Relaxed structures from a DFT study of an O vacancy holding one H in amorphous In-Ga-Zn oxide (In:Ga:Zn = 3:1:1)

They can include metastable forms and reference structures, such as a clean host or a free molecule. Learned potentials proposed many of the starting structures, and made any amorphous part.

A periodic cell (Ga14HIn42O97Zn14, charge -1), relaxed in HSE06:
168
Lattice="12.9995 0 0 0 12.9995 0 0 0 12.9995" pbc="T T T"
O 12.565 2.389 0.136
O 5.109 5.742 0.125
O 2.46 2.419 0.211
In 0.882 4.042 0.398
In 1.71 11.357 0.394
O 9.765 2.72 0.53
In 9.108 4.719 0.571
O 8.509 12.614 0.636
O 8.689 9.532 0.742
O 8.275 6.753 0.778
In 12.755 8.927 0.818
Zn 3.833 1.217 0.989
In 5.682 3.956 1.138
O 11.273 10.865 1.051
O 3.545 10.485 1.204
O 2.518 4.906 1.31
Zn 6.989 8.669 1.305
Ga 5.233 11.264 1.286
O 0.27 6.976 1.399
O 10.975 7.985 1.581
O 0.967 0.044 1.674
O 3.151 7.788 1.743
In 11.375 2.436 1.806
O 4.925 12.938 1.838
Zn 4.819 6.71 1.932
O 7.519 4.23 2.006
O 12.502 4.458 2.007
Ga 1.869 6.458 2.04
O 0.833 10.268 1.991
Ga 11.61 6.245 2.236
Ga 8.96 0.036 2.324
O 4.6 2.54 2.296
O 6.4 10.303 2.3
O 10.757 0.494 2.409
O 9.963 5.337 2.431
In 10.01 9.714 2.44
In 12.284 11.977 2.555
O 6.398 7.497 2.766
O 4.873 5.106 3.026
In 8.259 6.468 2.999
In 2.706 9.649 2.978
O 7.75 1.227 3.067
In 3.16 3.918 3.151
O 9.022 11.445 3.448
In 5.629 1.015 3.52
In 1.776 0.51 3.62
O 1.587 2.617 3.582
In 7.928 3.243 3.717
O 1.632 5.66 3.713
O 9.158 8.265 3.72
O 11.529 2.737 3.814
O 11.635 10.387 3.898
In 0.124 4.041 4.046
O 11.785 6.676 4.051
O 2.297 11.478 4.08
In 7.169 10.808 4.168
Zn 5.766 8.251 4.446
O 1.458 8.743 4.42
O 3.68 0.818 4.535
O 4.246 9.595 4.485
O 0.016 12.79 4.514
O 7.58 5.285 4.68
O 5.89 12.286 4.667
O 6.168 2.816 4.872
In 0.564 6.951 5.038
In 5.458 5.075 5.145
Zn 10.398 11.337 5.097
Ga 10.639 1.969 5.184
In 0.602 10.516 5.246
O 9.127 2.949 5.329
O 3.466 4.038 5.338
In 10.604 8.02 5.251
In 3.995 11.643 5.332
O 4.699 6.981 5.435
O 6.914 9.354 5.539
O 10.258 0.214 5.76
O 0.158 4.833 5.996
In 3.344 2.115 6.12
In 3.324 8.441 6.073
Zn 8.914 4.895 6.174
O 9.857 9.803 6.202
O 11.946 2.245 6.471
O 9.372 6.895 6.528
O 12.342 8.038 6.493
In 12.783 0.314 6.604
Ga 6.786 2.398 6.577
O 1.958 6.968 6.576
O 2.332 10.251 6.572
O 1.842 0.824 6.741
Zn 8.092 8.473 6.713
O 12.32 11.265 6.764
O 7.437 0.755 7.054
In 2.853 5.179 7.076
Ga 12.058 3.976 7.195
Ga 9.195 0.358 7.274
O 5.096 1.902 7.29
O 4.42 11.875 7.338
O 7.587 3.847 7.4
O 10.343 4.506 7.538
O 4.926 4.939 7.453
In 10.792 10.401 8.032
O 2.652 3.215 8.082
O 7.156 7.31 8.056
In 0.236 7.223 8.165
O 3.911 8.531 8.309
In 5.675 0.096 8.375
In 3.119 10.581 8.449
O 9.383 11.904 8.362
O 9.814 1.547 8.561
In 9.614 6.802 8.633
O 12.828 0.609 8.748
Zn 4.572 3.238 8.707
In 6.592 5.375 8.717
In 1.986 1.108 8.799
O 1.809 5.906 8.848
O 9.453 8.931 8.814
O 12.685 3.736 8.907
Zn 5.708 8.194 8.914
In 9.077 3.418 8.975
Zn 11.68 2 9.312
O 1.125 8.708 9.31
O 11.592 6.599 9.358
O 1.995 12.054 9.448
O 8.567 5.31 9.606
Zn 2.708 7.572 9.603
O 6.158 3.514 9.738
O 4.007 1.114 9.75
In 1.512 4.122 9.886
O 11.802 10.687 9.912
Zn 0.132 12.047 9.902
O 6.774 12.762 9.975
O 4.391 10.983 10.063
In 8.741 12.909 10.139
O 6.599 9.385 10.165
Ga 8.417 9.332 10.277
O 5.633 6.441 10.402
O 1.563 2.056 10.648
O 10.717 3.17 10.615
O 3.517 4.26 10.684
Zn 0.021 9.208 10.75
In 11.599 5.071 10.801
Zn 3.488 12.437 10.781
O 8.326 2.05 10.927
O 8.636 7.734 11.159
O 10.434 0.288 11.346
Ga 6.834 3.026 11.347
Ga 5.299 10.01 11.315
O 8.958 10.865 11.274
In 3.63 2.345 11.438
O 2.943 7.033 11.432
Ga 4.223 5.758 11.467
O 0.497 4.846 11.555
Ga 9.951 2.004 11.874
In 7.03 6.605 12.016
O 11.568 9.027 12.038
In 11.091 11.288 11.968
O 0.13 12.171 11.976
O 7.442 4.513 12.262
O 1.355 9.486 12.37
In 0.947 1.036 12.524
O 5.439 2.537 12.502
O 10.614 5.758 12.468
O 2.897 12.906 12.515
In 3.355 8.742 12.592
O 6.163 11.03 12.653
In 9.946 7.769 12.753
H 6.197 8.178 12.898
Ga 8.012 11.068 12.932

A periodic cell (Ga14HIn42O97Zn14, charge +1), relaxed in r2SCAN:
168
Lattice="12.9995 0 0 0 12.9995 0 0 0 12.9995" pbc="T T T"
O 12.491 2.43 0.118
O 5.14 5.718 0.121
O 2.413 2.456 0.263
In 0.856 4.08 0.44
In 1.742 11.357 0.374
O 9.71 2.67 0.626
In 9.091 4.684 0.599
O 8.104 6.823 0.551
O 8.407 12.645 0.627
O 8.746 9.466 0.692
In 12.841 8.875 0.791
Zn 3.844 1.232 0.991
O 11.242 10.894 1.041
In 5.667 3.953 1.153
O 3.586 10.485 1.169
Zn 7.13 8.518 1.32
O 2.51 4.926 1.361
O 0.278 6.92 1.408
Ga 5.227 11.263 1.393
O 11.002 7.98 1.55
O 0.962 0.063 1.672
O 5.023 12.967 1.79
In 11.38 2.443 1.864
Zn 4.806 6.697 1.877
O 3.129 7.787 1.867
O 7.506 4.314 2.05
O 0.835 10.276 1.976
O 12.467 4.446 2.066
Ga 1.862 6.456 2.143
O 6.529 10.285 2.153
Ga 8.95 0.061 2.315
O 4.58 2.52 2.326
Ga 11.617 6.257 2.259
O 10.751 0.495 2.421
O 9.929 5.42 2.388
In 10.06 9.706 2.434
In 12.291 11.976 2.551
O 6.38 7.478 2.756
O 4.851 5.107 3.015
In 2.701 9.652 2.994
O 7.752 1.241 3.089
In 8.215 6.438 3.05
In 3.127 3.9 3.158
O 9.017 11.452 3.405
In 1.781 0.504 3.64
In 5.626 1.005 3.56
O 1.55 2.61 3.695
In 7.926 3.247 3.733
O 9.106 8.289 3.676
O 1.577 5.647 3.801
O 11.407 2.82 3.889
O 11.625 10.379 3.915
In 0.076 4.052 4.149
O 11.749 6.679 4.081
In 7.179 10.748 4.144
O 2.306 11.483 4.077
Zn 5.759 8.222 4.449
O 1.451 8.753 4.438
O 4.281 9.607 4.463
O 12.989 12.798 4.521
O 3.696 0.796 4.585
O 7.563 5.278 4.72
O 5.884 12.231 4.662
O 6.141 2.829 4.871
Zn 10.345 11.398 5.03
In 5.414 5.066 5.122
In 0.52 6.994 5.086
In 10.588 8.093 5.222
Ga 10.569 2.008 5.266
O 3.428 4.075 5.344
In 0.593 10.535 5.259
O 9.015 2.925 5.449
O 4.684 6.973 5.439
In 3.985 11.621 5.427
O 6.9 9.319 5.546
O 10.225 0.227 5.808
In 3.28 2.154 6.11
O 0.136 4.87 6.129
In 3.33 8.453 6.054
O 9.806 9.879 6.139
Zn 8.904 4.938 6.191
O 9.396 6.899 6.485
O 12.316 8.171 6.524
In 12.745 0.363 6.606
O 11.873 2.307 6.553
Ga 6.789 2.462 6.571
O 1.919 7.036 6.626
O 2.371 10.298 6.554
O 1.825 0.808 6.739
Zn 8.136 8.516 6.717
O 12.373 11.306 6.81
In 2.741 5.187 7.072
O 7.369 0.808 7.161
Ga 9.135 0.338 7.304
O 5.055 2.03 7.289
Ga 11.998 4.026 7.318
O 7.557 3.935 7.398
O 4.827 4.962 7.499
O 4.459 11.772 7.494
O 10.261 4.562 7.678
O 7.214 7.327 8.039
In 10.852 10.407 7.959
O 2.592 3.218 8.116
In 0.251 7.321 8.193
In 5.569 0.269 8.329
O 3.957 8.523 8.274
O 9.334 11.866 8.386
In 3.002 10.476 8.526
O 9.693 1.53 8.635
In 6.537 5.412 8.609
In 9.663 6.76 8.598
O 9.559 8.912 8.679
O 12.779 0.665 8.77
In 1.95 1.139 8.799
Zn 4.546 3.348 8.774
Zn 5.752 8.248 8.831
O 1.787 5.941 8.893
O 12.601 3.752 9.045
In 8.927 3.424 9.062
O 1.271 8.837 9.273
Zn 11.575 1.979 9.405
O 11.627 6.626 9.374
O 1.963 12.065 9.429
Zn 2.788 7.56 9.578
O 6.306 3.358 9.692
O 8.466 5.383 9.724
O 4.016 1.029 9.776
O 6.77 9.573 9.837
In 1.519 4.149 9.929
O 11.82 10.678 9.896
Zn 0.092 12.08 9.864
O 6.678 12.55 9.96
Ga 8.568 9.394 10.127
In 8.798 12.89 10.162
O 5.704 6.431 10.352
O 4.14 10.678 10.43
Ga 5.911 10.999 10.513
O 3.62 4.243 10.627
O 1.562 2.067 10.672
O 10.531 3.165 10.661
In 11.6 5.022 10.775
Zn 0.162 9.27 10.756
Zn 3.34 12.381 10.8
O 8.748 7.828 11.036
O 8.242 1.753 11.099
O 8.974 10.903 11.247
O 10.536 0.294 11.361
Ga 6.783 2.835 11.38
O 3.077 7.088 11.392
In 3.577 2.316 11.467
Ga 4.316 5.762 11.465
O 0.499 4.894 11.591
In 7.405 6.288 11.571
Ga 9.921 1.943 11.976
O 11.67 9.026 12.016
In 11.182 11.28 11.954
O 0.197 12.158 11.958
O 7.467 4.301 12.273
O 10.5 5.735 12.389
O 1.498 9.455 12.366
O 5.381 2.445 12.543
O 6.225 10.847 12.485
O 2.924 12.966 12.545
In 0.905 1.06 12.585
H 5.927 9.892 12.551
In 9.991 7.781 12.705
In 3.531 8.675 12.711
Ga 8.158 11.031 12.984

A periodic cell (Ga14HIn42O97Zn14, charge +1), relaxed in HSE06:
168
Lattice="12.9995 0 0 0 12.9995 0 0 0 12.9995" pbc="T T T"
O 5.109 5.667 0.131
O 2.445 2.445 0.248
O 12.548 2.402 0.168
In 0.849 4.067 0.449
In 1.734 11.329 0.395
O 8.095 6.814 0.547
O 9.758 2.7 0.608
In 9.09 4.693 0.604
O 8.731 9.463 0.713
O 8.392 12.628 0.651
In 12.865 8.842 0.781
Zn 3.867 1.224 0.976
O 11.202 10.93 1.042
In 5.658 3.936 1.157
Zn 7.085 8.51 1.28
O 3.544 10.517 1.255
O 2.476 4.894 1.396
O 0.272 6.901 1.41
Ga 5.193 11.26 1.418
O 11.014 7.989 1.547
O 0.959 0.042 1.7
O 5.054 12.976 1.775
In 11.387 2.423 1.864
Zn 4.795 6.685 1.865
O 3.107 7.767 1.913
O 7.5 4.27 2.02
O 0.801 10.255 1.976
O 12.451 4.445 2.074
O 6.502 10.278 2.142
Ga 1.849 6.438 2.159
Ga 8.936 0.052 2.327
O 4.59 2.515 2.329
Ga 11.61 6.262 2.272
O 10.733 0.492 2.428
O 9.912 5.44 2.385
In 10.066 9.707 2.43
In 12.271 11.979 2.547
O 6.374 7.472 2.748
O 4.841 5.098 3.017
In 8.211 6.463 3.042
In 2.657 9.631 3.015
O 7.739 1.234 3.105
In 3.143 3.884 3.167
O 8.998 11.442 3.41
In 5.619 0.996 3.558
In 1.771 0.495 3.653
O 1.591 2.6 3.715
In 7.893 3.245 3.723
O 9.135 8.283 3.674
O 1.56 5.646 3.816
O 11.537 2.71 3.884
O 11.609 10.411 3.907
In 0.108 4.035 4.131
O 11.749 6.713 4.077
In 7.163 10.75 4.107
O 2.296 11.48 4.088
Zn 5.716 8.223 4.433
O 1.404 8.768 4.478
O 4.234 9.591 4.482
O 3.688 0.794 4.593
O 5.857 12.209 4.622
O 0 12.786 4.55
O 7.534 5.29 4.684
O 6.141 2.825 4.88
Zn 10.32 11.393 5.041
In 5.408 5.089 5.1
In 0.506 6.978 5.104
Ga 10.592 1.994 5.241
In 10.591 8.091 5.231
O 9.106 3.015 5.345
In 0.593 10.572 5.262
O 3.445 4.077 5.358
In 3.98 11.611 5.408
O 4.666 6.975 5.456
O 6.902 9.318 5.485
O 10.166 0.24 5.793
In 3.273 2.16 6.107
O 0.104 4.839 6.095
Zn 8.916 4.932 6.141
In 3.299 8.452 6.071
O 9.822 9.862 6.163
O 9.378 6.896 6.468
In 12.763 0.362 6.629
O 11.841 2.268 6.586
Ga 6.735 2.48 6.595
O 1.921 7.007 6.623
O 12.287 8.078 6.556
O 2.365 10.305 6.566
Zn 8.102 8.488 6.667
O 1.821 0.841 6.763
O 12.358 11.31 6.813
In 2.785 5.195 7.09
O 7.35 0.83 7.15
Ga 9.114 0.36 7.307
O 5.028 2.03 7.305
Ga 12.006 4.001 7.308
O 7.569 3.939 7.366
O 4.851 4.963 7.508
O 4.465 11.802 7.456
O 10.279 4.571 7.653
O 7.169 7.351 7.999
In 10.843 10.426 7.98
O 2.593 3.234 8.118
In 0.259 7.294 8.212
In 5.563 0.272 8.329
O 3.937 8.551 8.281
O 9.343 11.894 8.388
In 9.728 6.763 8.546
In 3.041 10.521 8.506
O 9.657 1.551 8.644
In 6.562 5.437 8.587
O 9.617 8.897 8.724
O 12.789 0.67 8.781
In 1.957 1.154 8.813
Zn 4.557 3.368 8.789
Zn 5.744 8.285 8.82
O 1.796 5.932 8.892
In 8.95 3.469 9.012
O 12.6 3.74 9.039
O 1.234 8.808 9.285
Zn 11.558 1.977 9.393
O 11.641 6.586 9.379
O 1.974 12.076 9.421
Zn 2.767 7.582 9.602
O 6.352 3.372 9.673
O 8.496 5.428 9.661
O 4.023 1.045 9.787
O 6.798 9.594 9.808
In 1.512 4.148 9.922
O 11.821 10.699 9.914
Zn 0.105 12.092 9.882
O 6.694 12.552 9.924
Ga 8.584 9.393 10.134
In 8.8 12.892 10.17
O 5.744 6.408 10.36
O 4.18 10.736 10.37
Ga 5.947 11.008 10.511
O 10.503 3.175 10.649
O 3.629 4.247 10.609
O 1.58 2.071 10.678
In 11.59 5.013 10.791
Zn 0.163 9.276 10.778
Zn 3.341 12.396 10.806
O 8.737 7.862 11.085
O 8.216 1.7 11.158
O 8.973 10.909 11.255
O 10.533 0.301 11.359
Ga 6.805 2.849 11.366
O 3.109 7.083 11.393
In 3.587 2.343 11.46
Ga 4.34 5.76 11.456
In 7.458 6.282 11.54
O 0.483 4.85 11.593
Ga 9.895 1.946 11.965
O 11.673 9.038 12.041
In 11.187 11.294 11.966
O 0.202 12.16 11.978
O 7.529 4.313 12.222
O 10.48 5.749 12.377
O 1.525 9.441 12.386
O 5.392 2.478 12.52
H 5.89 9.923 12.547
O 6.232 10.858 12.468
In 0.943 1.043 12.603
O 2.91 12.931 12.563
In 9.986 7.79 12.728
In 3.609 8.663 12.726
Ga 8.154 11.024 12.993

A periodic cell (Ga14HIn42O97Zn14, charge +1), relaxed in r2SCAN:
168
Lattice="12.9995 0 0 0 12.9995 0 0 0 12.9995" pbc="T T T"
O 5.091 5.736 0.11
O 12.524 2.437 0.16
O 2.444 2.446 0.261
In 1.748 11.334 0.344
In 0.864 4.096 0.46
O 8.094 6.868 0.51
O 9.715 2.668 0.645
In 9.088 4.682 0.596
O 8.665 12.656 0.614
O 8.806 9.517 0.662
In 12.856 8.874 0.76
H 3.936 9.718 0.898
Zn 3.882 1.247 0.993
O 11.338 10.88 1.041
In 5.648 3.987 1.163
Ga 5.486 11.377 1.254
O 2.501 4.947 1.384
O 0.295 6.937 1.431
Zn 7.237 8.602 1.379
O 3.755 10.583 1.351
O 11.018 7.987 1.547
O 1.003 0.035 1.675
O 5.08 0.011 1.793
In 11.39 2.481 1.885
Zn 4.769 6.728 1.869
O 0.933 10.233 1.933
O 7.502 4.329 2.051
O 12.46 4.469 2.07
O 3.149 7.794 2.061
Ga 1.875 6.484 2.192
O 6.617 10.332 2.204
Ga 9.018 0.085 2.34
O 4.584 2.538 2.341
Ga 11.618 6.272 2.266
O 9.918 5.448 2.37
In 10.098 9.726 2.427
O 10.815 0.534 2.49
In 12.326 11.992 2.557
O 6.378 7.508 2.704
O 4.843 5.119 3.015
In 8.192 6.437 3.035
O 7.781 1.245 3.086
In 2.698 9.627 3.074
In 3.114 3.891 3.159
O 9.067 11.474 3.42
In 1.792 0.514 3.648
In 5.642 1.016 3.57
O 1.498 2.615 3.636
O 9.113 8.289 3.646
In 7.931 3.254 3.737
O 1.558 5.64 3.838
O 11.314 2.931 3.905
O 11.666 10.399 3.892
O 11.74 6.635 4.109
O 2.309 11.486 4.099
In 0.055 4.072 4.165
In 7.227 10.797 4.185
Zn 5.788 8.248 4.417
O 1.387 8.776 4.464
O 4.293 9.607 4.518
O 0.004 12.813 4.53
O 3.702 0.798 4.574
O 7.573 5.274 4.713
O 5.908 12.261 4.702
O 6.137 2.829 4.874
Zn 10.399 11.405 5.031
In 5.397 5.055 5.123
In 0.514 7.015 5.105
In 10.55 8.058 5.229
Ga 10.55 2.018 5.266
O 3.42 4.019 5.332
In 0.608 10.559 5.285
O 4.761 6.983 5.432
In 4.001 11.615 5.431
O 8.956 2.867 5.489
O 6.926 9.33 5.539
O 10.243 0.232 5.811
In 3.315 2.105 6.142
In 3.383 8.422 6.086
O 9.83 9.881 6.113
O 0.2 4.83 6.191
Zn 8.89 4.951 6.204
O 11.888 2.305 6.521
O 9.361 6.906 6.526
O 12.27 8.127 6.535
In 12.742 0.37 6.612
Ga 6.813 2.445 6.565
O 1.946 7.032 6.624
O 2.38 10.269 6.562
O 1.834 0.763 6.741
Zn 8.117 8.539 6.759
O 12.362 11.312 6.807
In 2.601 5.092 7.004
O 7.371 0.791 7.17
Ga 9.14 0.342 7.296
O 5.077 2.009 7.313
Ga 12.003 3.986 7.349
O 7.524 3.953 7.39
O 4.742 4.971 7.511
O 4.442 11.778 7.495
O 10.261 4.533 7.647
In 10.835 10.414 7.951
O 2.572 3.155 8.113
O 7.194 7.337 8.082
In 0.157 7.27 8.199
O 3.983 8.52 8.272
In 5.588 0.232 8.356
O 9.336 11.874 8.373
In 3.014 10.47 8.518
O 9.667 1.532 8.644
In 6.486 5.412 8.59
O 9.473 8.963 8.641
In 9.586 6.807 8.659
O 12.771 0.659 8.776
In 1.948 1.103 8.804
Zn 4.53 3.353 8.762
O 1.655 5.838 8.813
Zn 5.756 8.256 8.934
In 8.928 3.438 9.028
O 12.557 3.696 9.089
O 1.238 8.764 9.237
Zn 2.748 7.422 9.343
O 11.553 6.605 9.401
O 1.959 12.029 9.444
Zn 11.527 1.912 9.487
O 6.295 3.349 9.696
O 8.425 5.363 9.712
O 4.017 0.982 9.793
In 1.493 4.101 9.947
O 11.809 10.675 9.881
Zn 0.084 12.081 9.881
O 6.738 9.527 10.013
O 6.665 12.454 9.955
Ga 8.553 9.405 10.155
In 8.763 12.875 10.151
O 5.701 6.431 10.364
O 4.128 10.619 10.47
O 3.612 4.205 10.599
O 1.569 2.028 10.685
O 10.46 3.153 10.69
Zn 0.105 9.26 10.691
In 11.572 4.985 10.788
Ga 5.913 10.966 10.751
Zn 3.34 12.354 10.805
O 8.823 7.782 10.96
O 8.183 1.68 11.169
O 2.982 6.95 11.171
O 9.009 10.912 11.235
O 10.555 0.317 11.296
Ga 6.776 2.837 11.385
Ga 4.299 5.729 11.441
In 3.591 2.292 11.457
In 7.425 6.287 11.548
O 0.478 4.869 11.598
Ga 9.862 1.903 12.003
O 11.65 9.024 12.002
In 11.173 11.297 11.962
O 0.187 12.184 11.958
In 3.501 8.736 12.08
O 7.458 4.307 12.279
O 1.444 9.506 12.25
O 10.493 5.731 12.397
In 0.923 1.059 12.616
O 5.372 2.466 12.556
O 6.316 11.072 12.577
O 2.948 12.913 12.569
In 9.995 7.786 12.699
Ga 8.16 11.089 12.963

A periodic cell (Ga14HIn42O97Zn14, charge +1), relaxed in HSE06:
168
Lattice="12.9995 0 0 0 12.9995 0 0 0 12.9995" pbc="T T T"
O 5.049 5.7 0.122
O 2.477 2.437 0.245
O 12.577 2.414 0.206
In 1.73 11.314 0.354
In 0.856 4.089 0.465
O 8.081 6.877 0.479
O 9.751 2.702 0.62
In 9.078 4.696 0.609
O 8.627 12.658 0.636
O 8.807 9.522 0.678
In 12.851 8.866 0.757
H 3.919 9.73 0.942
Zn 3.928 1.247 0.963
O 11.327 10.902 1.034
In 5.657 3.982 1.154
Ga 5.476 11.365 1.246
O 2.468 4.925 1.413
O 0.289 6.943 1.44
Zn 7.226 8.588 1.358
O 3.743 10.588 1.392
O 11.019 7.992 1.543
O 0.992 0.017 1.695
O 5.11 0.009 1.775
In 11.391 2.476 1.88
Zn 4.76 6.715 1.874
O 0.928 10.212 1.929
O 7.497 4.311 2.044
O 12.447 4.48 2.068
O 3.134 7.776 2.1
Ga 1.859 6.471 2.203
O 6.591 10.307 2.197
O 4.614 2.536 2.331
Ga 11.612 6.281 2.281
Ga 9 0.083 2.351
O 9.899 5.472 2.372
In 10.107 9.725 2.429
O 10.792 0.539 2.485
In 12.302 12.011 2.552
O 6.385 7.492 2.701
O 4.836 5.108 3.025
O 7.767 1.248 3.097
In 8.192 6.449 3.064
In 2.666 9.612 3.093
In 3.141 3.868 3.151
O 9.046 11.466 3.416
In 1.791 0.505 3.645
In 5.639 1.004 3.559
O 1.542 2.607 3.632
In 7.889 3.254 3.739
O 9.14 8.28 3.651
O 11.441 2.848 3.899
O 1.543 5.651 3.851
O 11.652 10.442 3.867
In 0.102 4.063 4.144
O 11.741 6.659 4.112
O 2.315 11.486 4.105
In 7.215 10.793 4.153
Zn 5.76 8.25 4.402
O 1.341 8.808 4.491
O 4.259 9.593 4.532
O 3.7 0.798 4.567
O 0.025 12.808 4.551
O 7.538 5.28 4.708
O 5.895 12.243 4.667
O 6.133 2.818 4.892
Zn 10.381 11.403 5.031
In 5.38 5.075 5.123
In 0.511 7.023 5.112
Ga 10.577 2.01 5.243
O 3.422 4.013 5.334
In 10.544 8.043 5.251
In 0.624 10.602 5.293
O 9.037 2.951 5.404
O 4.757 6.994 5.447
In 4.01 11.605 5.408
O 6.938 9.328 5.494
O 10.189 0.244 5.787
In 3.315 2.102 6.13
In 3.38 8.421 6.117
O 9.863 9.871 6.125
O 0.22 4.785 6.173
Zn 8.905 4.933 6.173
O 11.871 2.263 6.547
O 9.337 6.899 6.53
In 12.772 0.369 6.628
Ga 6.758 2.454 6.595
O 1.96 7.014 6.608
O 12.246 8.037 6.555
O 2.401 10.28 6.577
Zn 8.073 8.506 6.739
O 1.846 0.784 6.762
O 12.361 11.32 6.809
In 2.6 5.086 6.998
O 7.363 0.815 7.177
Ga 9.131 0.361 7.293
O 5.05 2.001 7.327
Ga 12.029 3.957 7.333
O 7.545 3.929 7.391
O 4.757 4.971 7.495
O 4.479 11.808 7.456
O 10.296 4.528 7.609
In 10.826 10.44 7.961
O 2.565 3.166 8.113
O 7.174 7.331 8.09
In 0.121 7.221 8.216
O 3.975 8.543 8.293
In 5.591 0.241 8.372
O 9.338 11.899 8.372
In 3.098 10.528 8.496
O 9.668 1.538 8.645
In 6.498 5.396 8.583
In 9.583 6.832 8.651
O 9.49 8.974 8.656
O 12.796 0.654 8.784
In 1.959 1.114 8.816
Zn 4.504 3.373 8.757
O 1.644 5.826 8.797
In 9.003 3.467 8.975
Zn 5.747 8.238 8.982
O 12.56 3.687 9.081
O 1.157 8.706 9.242
Zn 2.698 7.45 9.346
O 11.521 6.568 9.41
O 1.982 12.035 9.427
Zn 11.541 1.908 9.476
O 6.25 3.392 9.702
O 8.446 5.362 9.675
O 4.023 0.995 9.807
In 1.478 4.105 9.944
O 11.804 10.695 9.89
Zn 0.111 12.073 9.885
O 6.684 12.457 9.941
O 6.753 9.53 10.021
Ga 8.565 9.41 10.164
In 8.768 12.882 10.152
O 5.731 6.421 10.373
O 4.166 10.676 10.429
O 3.587 4.226 10.598
O 1.583 2.036 10.687
O 10.464 3.157 10.678
Zn 0.077 9.246 10.702
In 11.557 4.984 10.807
Ga 5.937 10.974 10.752
Zn 3.336 12.369 10.818
O 8.84 7.788 10.957
O 8.169 1.683 11.165
O 3.012 6.962 11.156
O 9.011 10.918 11.243
O 10.532 0.321 11.31
In 3.598 2.328 11.443
Ga 6.782 2.861 11.364
Ga 4.314 5.734 11.433
In 7.474 6.278 11.513
O 0.458 4.841 11.602
Ga 9.839 1.919 11.987
O 11.63 9.032 12.02
In 11.181 11.309 11.964
O 0.191 12.196 11.965
In 3.493 8.713 12.131
O 7.478 4.32 12.262
O 1.423 9.499 12.259
O 10.462 5.738 12.391
O 5.379 2.485 12.536
In 0.96 1.049 12.629
O 6.324 11.07 12.577
O 2.928 12.879 12.591
In 9.987 7.791 12.71
Ga 8.166 11.089 12.972
